Relaxed surfaces of TcFe12 (R-3)

Miller indices refer to the conventional cell with roughly a = 14.7 Å, c = 2.5 Å. A slab's termination, or an adsorbate's site, needn't be the most stable one. Unless it was free, the lattice is the bulk crystal's, which may come from another functional.

A (13-41) slab (72 Fe and 6 Tc atoms, net moment 192.7 μB), relaxed in r2SCAN:
78
Lattice="8.6466 0 0 -3.3659 8.8273 0 0 0 24.6893" pbc="T T F"
Fe 2.436 6.845 7.218
Fe 6.735 0.684 7.276
Fe 0.466 1.359 7.331
Fe 2.89 2.008 7.297
Fe 5.274 2.695 7.317
Fe -0.991 3.384 7.291
Tc 1.447 4.096 7.297
Fe 3.906 4.744 7.274
Fe 6.265 5.431 7.308
Fe -0.036 6.169 7.261
Fe 4.82 7.45 7.312
Fe -1.456 8.183 7.294
Fe 0.95 8.813 7.324
Tc 1.902 5.384 9.229
Fe 2.389 0.679 9.304
Fe 4.811 1.34 9.311
Fe 7.204 2.034 9.295
Fe 0.941 2.687 9.328
Fe 3.401 3.336 9.313
Fe 5.755 4.061 9.305
Fe -0.55 4.742 9.308
Fe 4.353 6.105 9.297
Fe -1.919 6.791 9.296
Fe 0.456 7.486 9.301
Fe 2.888 8.156 9.259
Fe 5.28 8.819 9.304
Fe 4.289 0.03 11.329
Fe 6.736 0.698 11.296
Fe 0.476 1.336 11.335
Fe 2.865 2.024 11.334
Fe 5.283 2.7 11.337
Fe -0.968 3.383 11.334
Fe 3.854 4.704 11.328
Fe 6.233 5.416 11.334
Fe -0.045 6.085 11.329
Tc 2.401 6.79 11.35
Fe 4.848 7.466 11.325
Fe -1.44 8.133 11.33
Fe 1.421 4.035 11.357
Fe 7.21 2.04 13.332
Tc 2.865 8.113 13.34
Fe 2.399 0.66 13.355
Fe 4.777 1.371 13.361
Fe 0.954 2.693 13.355
Fe 3.349 3.375 13.353
Fe 5.766 4.052 13.355
Fe -0.491 4.74 13.354
Fe 1.895 5.378 13.393
Fe 4.343 6.046 13.36
Fe -1.941 6.77 13.359
Fe 0.417 7.437 13.364
Fe -3.336 8.818 13.361
Fe 0.535 1.334 15.382
Fe 2.876 2.015 15.384
Fe 5.231 2.739 15.377
Fe -0.956 3.388 15.362
Fe 1.428 4.041 15.394
Fe 3.821 4.736 15.378
Fe 6.242 5.397 15.385
Fe -0.014 6.084 15.385
Fe 2.378 6.746 15.43
Fe 4.81 7.417 15.389
Fe -1.461 8.112 15.393
Fe 0.912 8.797 15.392
Tc 6.729 0.691 15.461
Fe 2.366 0.644 17.381
Fe 4.725 1.331 17.415
Tc 7.185 1.98 17.392
Fe 0.976 2.691 17.398
Fe 3.358 3.381 17.372
Fe 5.742 4.067 17.393
Fe -0.481 4.717 17.358
Fe 1.896 5.392 17.413
Fe 4.316 6.09 17.366
Fe -1.925 6.72 17.395
Fe 0.446 7.453 17.377
Fe 5.302 8.734 17.429
Fe 2.83 8.058 17.471

A (52-70) slab (72 Fe and 6 Tc atoms, net moment 193.8 μB), relaxed in r2SCAN:
78
Lattice="2.4918 0 0 0.8306 30.5951 0 0 0 24.7155" pbc="T T F"
Fe 1.673 18.789 7.233
Fe 2.446 21.226 7.239
Fe 0.036 0.059 7.298
Fe 0.903 2.358 7.314
Fe 1.693 4.702 7.332
Fe 2.504 7.049 7.319
Fe 0.84 9.39 7.302
Fe 1.651 11.762 7.299
Fe 2.462 14.13 7.283
Fe 0.798 16.472 7.297
Fe 0.79 23.546 7.304
Fe 1.645 25.85 7.298
Tc 2.502 28.249 7.278
Fe 0.798 12.966 9.248
Fe 1.694 1.162 9.315
Fe 2.524 3.52 9.31
Fe 0.849 5.881 9.306
Fe 1.667 8.219 9.306
Fe 2.497 10.56 9.256
Fe 1.644 15.293 9.295
Fe 2.468 17.609 9.296
Tc 0.817 20.012 9.288
Fe 1.652 22.416 9.3
Fe 2.472 24.739 9.323
Fe 0.828 27.061 9.342
Fe 1.681 29.436 9.34
Fe 0.864 2.322 11.315
Fe 1.669 4.72 11.308
Fe 2.496 7.049 11.342
Fe 0.815 9.367 11.338
Tc 1.647 11.77 11.333
Fe 2.478 14.172 11.33
Fe 0.816 16.484 11.334
Fe 0.817 23.541 11.342
Fe 2.504 28.245 11.35
Fe 1.675 18.807 11.367
Fe 2.473 21.211 11.369
Fe 1.653 25.887 11.361
Fe 0.855 30.59 11.36
Fe 2.511 24.682 13.347
Fe 0.817 27.085 13.348
Fe 1.674 1.125 13.386
Tc 2.506 3.528 13.383
Fe 0.846 5.93 13.377
Fe 1.657 8.249 13.373
Fe 2.484 10.578 13.408
Fe 0.797 12.976 13.401
Fe 1.637 15.303 13.355
Fe 2.48 17.647 13.366
Fe 0.838 20.005 13.355
Fe 1.675 22.352 13.374
Fe 1.676 29.408 13.382
Fe 0.017 0.004 15.42
Fe 2.485 7.078 15.409
Fe 0.812 9.416 15.41
Fe 1.629 11.778 15.405
Fe 2.459 14.135 15.4
Fe 0.811 16.457 15.375
Fe 1.663 18.831 15.373
Fe 2.511 21.154 15.393
Fe 0.84 23.477 15.416
Tc 1.675 25.881 15.428
Fe 2.515 28.283 15.419
Fe 0.863 2.331 15.467
Fe 1.656 4.738 15.459
Fe 1.691 1.168 17.432
Fe 2.502 3.535 17.417
Fe 0.822 5.908 17.413
Fe 1.649 8.249 17.397
Fe 2.46 10.596 17.383
Fe 0.758 12.939 17.401
Fe 1.625 15.238 17.418
Tc 2.482 17.643 17.437
Fe 0.847 20.043 17.417
Fe 1.701 22.347 17.412
Fe 1.694 29.421 17.419
Fe 2.537 24.666 17.477
Fe 0.819 27.103 17.482

A (41-50) slab (48 Fe and 4 Tc atoms, net moment 130.4 μB), relaxed in r2SCAN with the first 20 atoms held:
52
Lattice="2.4918 0 0 -0.8306 22.4506 0 0 0 25.3291" pbc="T T F"
Tc 0.831 1.604 10.594
Fe 1.651 21.664 10.816
Fe 0.833 19.36 11.019
Fe -0.01 17.04 11.191
Fe 1.671 14.65 11.412
Fe 0.833 12.337 11.67
Fe 0.002 9.998 11.871
Fe 1.659 7.642 12.095
Fe 0.828 5.303 12.296
Fe -0.01 2.99 12.554
Fe 1.671 0.6 12.775
Fe -0.002 20.731 12.947
Fe 1.671 18.426 13.151
Tc 0.831 16.036 13.372
Fe -0.01 13.646 13.593
Fe 1.664 11.341 13.797
Fe 0.821 9.022 13.969
Fe 0.01 6.631 14.19
Fe 1.664 4.319 14.448
Fe 0.833 1.98 14.649
Fe 0.162 16.67 7.289
Fe 1.726 14.367 7.427
Fe 0.868 12.045 7.622
Tc 0.009 9.643 7.821
Fe 1.657 7.242 8.058
Fe 0.808 4.947 8.286
Fe -0.028 2.629 8.43
Fe 1.686 0.208 8.663
Fe -0.007 20.345 8.882
Fe 1.626 18.025 9.089
Fe 0.867 15.673 9.331
Fe 0.022 13.321 9.529
Fe 1.672 11.007 9.765
Fe 0.83 8.637 9.981
Fe -0.011 6.318 10.176
Fe 1.667 3.998 10.376
Fe 1.659 22.081 14.869
Fe 0.832 19.752 15.074
Fe -0.006 17.434 15.331
Fe 1.691 15.048 15.555
Fe 0.844 12.731 15.711
Fe 0.003 10.415 15.91
Tc 1.7 7.986 16.191
Fe 0.797 5.612 16.351
Fe -0.032 3.302 16.541
Fe 1.651 0.98 16.732
Fe 0.008 21.093 16.952
Fe 1.657 18.78 17.178
Fe 0.852 16.421 17.396
Fe 0.046 14.082 17.617
Fe 1.716 11.755 17.805
Fe 0.716 9.499 18.008

A (10-10) slab (36 Fe and 3 Tc atoms, net moment 98.1 μB), relaxed in r2SCAN:
39
Lattice="2.4918 0 0 0 14.6974 0 0 0 26.749" pbc="T T F"
Fe 0.988 6.816 7.293
Fe 1.796 12.892 7.564
Fe 0.046 4.596 7.867
Fe 0.819 10.693 8.143
Fe 1.701 2.348 8.475
Fe 2.438 8.477 8.805
Tc 0.801 0.033 9.054
Fe 1.687 6.228 9.496
Fe 0.016 12.383 9.792
Fe 0.846 3.958 10.123
Fe 1.647 10.16 10.435
Fe 2.491 1.733 10.781
Fe 0.811 7.923 11.061
Fe 1.673 14.136 11.419
Fe 0.017 5.609 11.736
Fe 0.828 11.888 12.067
Fe 1.669 3.385 12.411
Fe 2.49 9.661 12.698
Fe 0.844 1.127 13.048
Tc 1.661 7.349 13.375
Fe 2.478 13.57 13.701
Fe 0.832 5.037 14.051
Fe 1.654 11.312 14.338
Fe 0.002 2.81 14.682
Fe 0.814 9.088 15.013
Fe 1.65 0.562 15.33
Fe 0.019 6.775 15.688
Fe 0.832 12.965 15.968
Fe 1.675 4.538 16.314
Fe 2.476 10.74 16.626
Fe 0.814 2.314 16.957
Fe 1.635 8.469 17.253
Tc 0.03 14.664 17.695
Fe 0.884 6.22 17.944
Fe 1.621 12.349 18.274
Fe 0.012 4.004 18.606
Fe 0.784 10.101 18.882
Fe 1.526 1.806 19.185
Fe 2.334 7.881 19.456

A (11-20) slab (24 Fe and 2 Tc atoms, net moment 64.9 μB), relaxed in r2SCAN with the first 10 atoms held:
26
Lattice="2.4918 0 0 0.8306 8.4855 0 0 0 28.5639" pbc="T T F"
Fe 1.671 6.155 11.69
Tc 0 0 12.263
Fe 1.651 2.331 12.837
Fe 0.833 4.575 13.399
Fe 2.482 6.823 13.995
Fe 0.841 0.669 14.569
Fe 2.494 2.939 15.082
Fe 1.664 5.215 15.658
Fe 0.828 7.514 16.217
Fe 1.659 1.304 16.793
Fe 2.675 4.852 7.279
Fe 1.661 7.103 7.774
Fe 2.508 0.962 8.279
Fe 1.624 3.239 8.842
Fe 0.854 5.515 9.456
Fe 2.484 7.818 9.945
Fe 0.831 1.657 10.511
Fe 2.49 3.9 11.137
Fe 0.823 3.583 17.332
Fe 2.51 5.902 17.89
Fe 1.658 8.143 18.467
Fe 2.482 1.911 19.027
Tc 1.698 4.27 19.673
Fe 0.811 6.579 20.182
Fe 1.654 0.334 20.703
Fe 0.691 2.522 21.253

A (14-50) slab (48 Fe and 4 Tc atoms, net moment 133 μB), relaxed in r2SCAN:
52
Lattice="2.4918 0 0 0.8306 22.4506 0 0 0 25.3825" pbc="T T F"
Fe 1.818 20.414 7.316
Fe 1.047 2.263 7.545
Fe 1.073 6.175 7.77
Fe 1.074 10.214 7.945
Fe 1.042 14.243 8.118
Fe 0.82 18.323 8.269
Tc 0.031 0.054 8.445
Fe 2.483 4.13 8.769
Fe 2.491 8.145 8.898
Fe 2.478 12.186 9.103
Fe 2.429 16.209 9.276
Fe 2.523 20.308 9.583
Fe 1.685 2.057 9.856
Fe 1.694 6.036 10.064
Fe 1.707 10.142 10.231
Fe 1.673 14.146 10.408
Fe 1.656 18.213 10.595
Fe 1.686 22.343 10.863
Fe 0.834 3.973 11.159
Tc 0.851 8.03 11.362
Fe 0.838 12.069 11.51
Fe 0.807 16.131 11.624
Fe 0.849 20.233 11.899
Fe 2.501 1.858 12.183
Fe 2.487 5.896 12.469
Fe 2.491 10.049 12.642
Fe 2.493 14.005 12.74
Fe 2.497 18.159 12.914
Fe 2.482 22.196 13.199
Fe 1.643 3.822 13.483
Fe 1.685 7.923 13.759
Fe 1.654 11.985 13.872
Tc 1.641 16.024 14.02
Fe 1.658 20.081 14.223
Fe 0.806 1.712 14.519
Fe 0.836 5.842 14.788
Fe 0.819 9.909 14.975
Fe 0.785 13.912 15.152
Fe 0.798 18.018 15.319
Fe 3.298 21.998 15.527
Fe 2.46 3.746 15.799
Fe 2.555 7.845 16.106
Fe 2.506 11.869 16.28
Fe 2.493 15.909 16.485
Fe 2.5 19.924 16.613
Tc 1.63 1.55 16.937
Fe 1.672 5.731 17.114
Fe 1.45 9.811 17.265
Fe 1.418 13.841 17.437
Fe 1.419 17.88 17.612
Fe 1.445 21.792 17.837
Fe 0.674 3.64 18.066

A (3-1-21) slab (60 Fe and 5 Tc atoms, net moment 165.5 μB), relaxed in r2SCAN:
65
Lattice="8.5261 0 0 -3.8989 8.2365 0 0 0 25.2994" pbc="T T F"
Fe 1.785 5.136 7.352
Fe 5.728 3.928 7.507
Fe 1.074 2.713 7.596
Fe 4.837 1.539 7.732
Fe 0.308 0.301 7.894
Fe 0.37 7.251 8.099
Tc 4.175 6.085 8.256
Fe -0.475 4.865 8.392
Fe 3.413 3.61 8.512
Fe 7.332 2.46 8.689
Fe 2.664 1.241 8.889
Fe 6.518 0.133 8.96
Fe -1.874 7.11 9.151
Fe 1.93 6 9.487
Fe 5.878 4.784 9.638
Fe 1.236 3.635 9.763
Fe 5.122 2.447 9.913
Fe 0.504 1.287 10.069
Fe 4.396 0.077 10.256
Tc 4.385 7.114 10.391
Fe -0.256 5.947 10.619
Fe 3.642 4.706 10.806
Fe -0.957 3.578 10.949
Fe 2.931 2.387 11.116
Fe 6.805 1.243 11.252
Fe 2.226 0.03 11.428
Fe 2.158 7.109 11.667
Fe -2.418 5.893 11.836
Fe 1.46 4.744 11.98
Fe 5.362 3.546 12.144
Fe 0.754 2.402 12.297
Fe 4.642 1.181 12.473
Tc 0 0 12.65
Fe -0.015 7.056 12.827
Fe 3.873 5.835 13.003
Fe -0.735 4.691 13.155
Fe 3.167 3.492 13.32
Fe 7.046 2.344 13.463
Fe 2.469 1.127 13.632
Fe 2.401 8.206 13.872
Fe -2.177 6.993 14.047
Fe 1.697 5.85 14.183
Fe 5.585 4.658 14.351
Fe 0.985 3.531 14.493
Fe 4.883 2.29 14.68
Tc 0.243 1.122 14.909
Fe 0.231 8.159 15.044
Fe 4.124 6.95 15.23
Fe -0.495 5.79 15.386
Fe 3.391 4.602 15.537
Fe -1.251 3.452 15.661
Fe 2.697 2.236 15.812
Fe 6.501 1.126 16.149
Fe -1.891 8.104 16.339
Fe 1.963 6.995 16.41
Fe -2.705 5.776 16.611
Fe 1.214 4.627 16.787
Fe 5.102 3.371 16.907
Tc 0.453 2.151 17.043
Fe 4.257 0.985 17.201
Fe 4.319 7.935 17.406
Fe -0.21 6.698 17.567
Fe 3.553 5.524 17.703
Fe -1.1 4.309 17.792
Fe 2.843 3.1 17.948

A (21-31) slab (60 Fe and 5 Tc atoms, net moment 164.4 μB), relaxed in r2SCAN with the first 25 atoms held:
65
Lattice="8.5261 0 0 3.8989 8.2365 0 0 0 25.2959" pbc="T T F"
Fe 2.238 0.992 10.606
Fe 7.791 7.397 10.771
Fe 9.5 5.593 10.936
Fe 2.682 3.763 11.108
Fe 4.392 1.96 11.273
Fe 6.045 0.128 11.438
Fe 3.151 6.528 11.645
Fe 4.866 4.75 11.784
Fe 6.547 2.97 11.948
Tc 8.283 1.12 12.128
Fe 5.392 7.507 12.308
Fe 7.073 5.726 12.473
Fe 8.788 3.949 12.611
Fe 1.995 2.112 12.818
Fe 3.649 0.28 12.983
Fe 9.258 6.713 13.148
Fe 2.439 4.883 13.321
Fe 4.149 3.08 13.486
Fe 5.803 1.248 13.651
Fe 11.435 7.648 13.858
Fe 4.624 5.87 13.996
Fe 6.304 4.09 14.161
Tc 8.041 2.24 14.341
Fe 1.251 0.39 14.521
Fe 6.83 6.846 14.685
Fe 5.214 2.63 7.448
Fe 3.45 4.458 7.361
Fe 6.947 0.8 7.592
Tc 4.065 7.156 7.785
Fe 5.765 5.243 7.891
Fe 9.277 1.772 8.136
Fe 7.493 3.466 8.092
Fe 6.347 8.123 8.37
Fe 7.966 6.254 8.524
Fe 9.748 4.489 8.702
Fe 2.94 2.632 8.894
Fe 4.643 0.807 9.055
Fe 10.145 7.185 9.177
Fe 3.389 5.432 9.469
Fe 5.089 3.636 9.592
Fe 6.781 1.833 9.749
Tc 3.897 8.225 9.872
Fe 5.648 6.385 10.095
Fe 7.317 4.606 10.257
Fe 9.028 2.818 10.381
Fe 8.546 5.051 14.843
Fe 1.766 3.217 15.028
Fe 3.402 1.377 15.19
Fe 9.023 7.817 15.359
Fe 10.735 5.995 15.525
Fe 3.927 4.197 15.688
Fe 5.58 2.366 15.799
Fe 7.297 0.559 16.112
Fe 4.386 7.032 16.219
Fe 6.07 5.218 16.405
Tc 7.828 3.334 16.558
Fe 1.035 1.507 16.75
Fe 6.617 7.932 16.925
Fe 8.334 6.135 17.039
Fe 10.064 4.344 17.22
Fe 3.243 2.523 17.358
Fe 4.978 0.726 17.455
Fe 10.568 7.01 17.677
Fe 3.801 5.234 17.814
Fe 5.516 3.325 17.916

A (02-21) slab (60 Fe and 5 Tc atoms, net moment 163.5 μB), relaxed in r2SCAN with the first 23 atoms held:
65
Lattice="8.6466 0 0 -3.8446 7.7449 0 0 0 25.8645" pbc="T T F"
Fe 2.397 6.021 10.968
Fe 4.786 6.63 11.173
Fe -1.417 7.284 11.322
Fe 4.795 0.23 11.508
Fe 7.155 0.881 11.684
Tc 0.957 1.544 11.861
Fe 3.407 2.207 12.037
Fe 5.766 2.858 12.213
Fe -0.512 3.549 12.399
Fe 1.931 4.203 12.548
Fe 4.319 4.812 12.753
Fe -1.934 5.477 12.93
Fe 0.483 6.128 13.112
Fe 2.876 6.793 13.288
Fe -3.382 7.403 13.493
Fe 2.906 0.312 13.642
Fe 5.274 1.002 13.829
Fe 7.634 1.653 14.004
Tc 1.436 2.316 14.181
Fe 3.885 2.979 14.358
Fe 6.245 3.63 14.533
Fe -0.034 4.321 14.72
Fe 2.41 4.975 14.868
Tc 4.806 7.712 7.398
Fe 2.477 0.641 7.487
Fe 4.925 1.276 7.662
Fe 7.258 2.065 7.796
Fe 1.034 2.681 7.931
Fe 3.406 3.212 8.136
Fe 5.769 3.934 8.287
Fe -0.459 4.569 8.491
Fe 1.951 5.249 8.602
Fe 4.304 5.819 8.88
Fe -1.926 6.445 8.985
Fe 0.416 7.156 9.173
Fe 6.623 0.057 9.286
Tc 0.462 0.744 9.507
Fe 2.925 1.408 9.729
Fe 5.298 2.074 9.895
Fe -0.98 2.763 10.086
Fe 1.459 3.425 10.217
Fe 3.842 4.029 10.435
Fe 6.234 4.696 10.615
Fe 0.004 5.348 10.789
Fe 4.798 5.586 15.085
Fe -1.456 6.253 15.244
Fe 0.959 6.906 15.419
Fe 3.342 7.558 15.606
Fe 0.927 0.423 15.804
Fe 3.362 1.091 15.944
Fe 5.725 1.787 16.13
Fe -0.542 2.437 16.283
Tc 1.92 3.117 16.573
Fe 4.37 3.788 16.696
Fe -1.889 4.44 16.871
Fe 0.474 5.134 16.975
Fe 2.859 5.722 17.195
Fe 5.234 6.349 17.398
Fe -0.991 7.028 17.552
Fe 1.414 7.683 17.726
Fe 7.626 0.642 17.869
Fe 1.348 1.133 18.084
Fe 3.749 1.84 18.152
Fe 6.129 2.568 18.36
Fe -0.115 3.207 18.424

A (10-11) slab (60 Fe and 5 Tc atoms, net moment 162.5 μB), relaxed in r2SCAN with the first 23 atoms held:
65
Lattice="8.5261 0 0 -4.1417 7.4526 0 0 0 26.462" pbc="T T F"
Tc 4.142 7.04 11.157
Fe -0.493 5.857 11.346
Fe 3.394 4.638 11.534
Fe -1.21 3.502 11.724
Fe 2.682 2.32 11.906
Fe 6.547 1.183 12.111
Fe -2.146 7.428 12.302
Fe 1.661 6.239 12.458
Fe 5.635 5.032 12.649
Fe 0.974 3.895 12.854
Fe 4.866 2.713 13.036
Fe 0.262 1.576 13.225
Fe 4.149 0.358 13.413
Tc 3.899 6.627 13.603
Fe -0.736 5.444 13.792
Fe 3.151 4.226 13.98
Fe -1.453 3.089 14.17
Fe 2.439 1.907 14.351
Fe 6.304 0.77 14.556
Fe -2.389 7.016 14.747
Fe 1.418 5.826 14.904
Fe 5.392 4.619 15.094
Fe 0.731 3.482 15.299
Fe 6.988 1.934 7.435
Fe 2.534 0.743 7.619
Fe 2.123 6.944 7.655
Fe -2.417 5.769 7.837
Fe 1.439 4.594 8.029
Fe 5.214 3.498 8.203
Fe 0.718 2.292 8.439
Fe 4.717 1.162 8.614
Tc 4.392 7.412 8.682
Fe -0.22 6.288 8.872
Fe -0.977 3.919 9.144
Fe 3.611 5.085 9.084
Fe 2.92 2.735 9.374
Fe 6.806 1.583 9.711
Fe 2.251 0.363 9.881
Fe 1.901 6.629 10.035
Fe -2.652 5.422 10.2
Fe 1.201 4.298 10.401
Fe 5.099 3.129 10.605
Fe 0.508 1.98 10.805
Fe 4.394 0.77 10.998
Fe 4.621 2.3 15.463
Fe 0.005 1.141 15.651
Fe -0.231 7.389 15.859
Tc 3.658 6.197 16.122
Fe -0.973 5.038 16.24
Fe 2.899 3.81 16.413
Fe 6.814 2.694 16.583
Fe 2.181 1.502 16.761
Fe 6.026 0.373 17.08
Fe -2.586 6.602 17.322
Fe 1.198 5.38 17.386
Fe 5.114 4.201 17.596
Fe 0.463 3.065 17.773
Fe 4.296 1.924 17.884
Fe -0.238 0.783 18.031
Fe -0.344 7.026 18.294
Tc 3.438 5.928 18.425
Fe -1.213 4.723 18.605
Fe 2.639 3.507 18.809
Fe 6.567 2.317 18.859
Fe 1.926 1.122 19.051
